Relaxed crystal structures

U2Ru2Sn (P4/mbm), relaxed in r2SCAN:
{"group": "P4/mbm", "cell": {"a": 7.533, "c": 3.559}, "sites": [["U", "4h", 0.1644, 0.6644, 0.5], ["Ru", "4g", 0.3573, 0.8573, 0], ["Sn", "2a", 0, 0, 0]]}

U2Os2C (Pmmm), relaxed in r2SCAN:
{"group": "Pmmm", "cell": {"a": 3.25, "b": 3.678, "c": 7.055}, "sites": [["U", "1a", 0, 0, 0], ["U", "1c", 0, 0, 0.5], ["Os", "2t", 0.5, 0.5, 0.2918], ["C", "1f", 0.5, 0.5, 0]]}

U2Os2C (P4/mmm), no spin, relaxed in r2SCAN:
{"group": "P4/mmm", "cell": {"a": 3.425, "c": 7.06}, "sites": [["U", "1a", 0, 0, 0], ["U", "1b", 0, 0, 0.5], ["Os", "2h", 0.5, 0.5, 0.2945], ["C", "1c", 0.5, 0.5, 0]]}

U2Re2Os (R-3m), relaxed in r2SCAN:
{"group": "R-3m", "cell": {"a": 5.31, "c": 44.173}, "sites": [["Os", "3a", 0, 0, 0], ["Os", "9d", 0.5, 0, 0.5], ["Re", "18h", 0.832, 0.168, 0.0508], ["U", "6c", 0, 0, 0.3415], ["Re", "6c", 0, 0, 0.4056], ["U", "6c", 0, 0, 0.4684], ["U", "6c", 0, 0, 0.1082], ["U", "6c", 0, 0, 0.2234]]}

U2B2C (R-3m), relaxed in r2SCAN:
{"group": "R-3m", "cell": {"a": 3.177, "c": 21.517}, "sites": [["U", "6c", 0, 0, 0.4065], ["B", "6c", 0, 0, 0.1658], ["C", "3a", 0, 0, 0]]}

U2ReC2 (I4/mmm), relaxed in r2SCAN:
{"group": "I4/mmm", "cell": {"a": 3.441, "c": 12.672}, "sites": [["U", "4e", 0, 0, 0.3541], ["Re", "2a", 0, 0, 0], ["C", "4e", 0, 0, 0.1711]]}

U2ReC2 (I4/mmm), no spin, relaxed in r2SCAN:
{"group": "I4/mmm", "cell": {"a": 3.437, "c": 12.624}, "sites": [["U", "4e", 0, 0, 0.3539], ["Re", "2a", 0, 0, 0], ["C", "4e", 0, 0, 0.1714]]}

U2WOs2 (Cmcm), relaxed in r2SCAN:
{"group": "Cmcm", "cell": {"a": 3.04, "b": 25.759, "c": 4.53}, "sites": [["Os", "4c", 0, 0.0358, 0.25], ["U", "4c", 0, 0.6371, 0.25], ["U", "4c", 0, 0.435, 0.25], ["W", "4c", 0, 0.2476, 0.25], ["Os", "4c", 0, 0.8309, 0.25]]}

U2WOs2 (Cmcm), no spin, relaxed in r2SCAN:
{"group": "Cmcm", "cell": {"a": 3.018, "b": 25.622, "c": 4.54}, "sites": [["Os", "4c", 0, 0.0357, 0.25], ["U", "4c", 0, 0.6365, 0.25], ["U", "4c", 0, 0.4341, 0.25], ["W", "4c", 0, 0.2469, 0.25], ["Os", "4c", 0, 0.8312, 0.25]]}

U2ReOs2 (Cmcm), relaxed in r2SCAN:
{"group": "Cmcm", "cell": {"a": 2.975, "b": 25.708, "c": 4.537}, "sites": [["Os", "4c", 0, 0.036, 0.25], ["U", "4c", 0, 0.6371, 0.25], ["U", "4c", 0, 0.4343, 0.25], ["Re", "4c", 0, 0.2433, 0.25], ["Os", "4c", 0, 0.8277, 0.25]]}

U2Re2Os (Cmcm), relaxed in r2SCAN:
{"group": "Cmcm", "cell": {"a": 3.008, "b": 25.866, "c": 4.478}, "sites": [["Re", "4c", 0, 0.0367, 0.25], ["U", "4c", 0, 0.6353, 0.25], ["U", "4c", 0, 0.4342, 0.25], ["Re", "4c", 0, 0.2441, 0.25], ["Os", "4c", 0, 0.8268, 0.25]]}

U2Os2Ir (Cmcm), relaxed in r2SCAN:
{"group": "Cmcm", "cell": {"a": 2.972, "b": 25.491, "c": 4.578}, "sites": [["Ir", "4c", 0, 0.035, 0.25], ["U", "4c", 0, 0.6408, 0.25], ["U", "4c", 0, 0.4315, 0.25], ["Os", "4c", 0, 0.2394, 0.25], ["Os", "4c", 0, 0.829, 0.25]]}

U2ReOs2 (Cmcm), no spin, relaxed in r2SCAN:
{"group": "Cmcm", "cell": {"a": 2.958, "b": 25.629, "c": 4.535}, "sites": [["Os", "4c", 0, 0.036, 0.25], ["U", "4c", 0, 0.6365, 0.25], ["U", "4c", 0, 0.4336, 0.25], ["Re", "4c", 0, 0.2429, 0.25], ["Os", "4c", 0, 0.8282, 0.25]]}
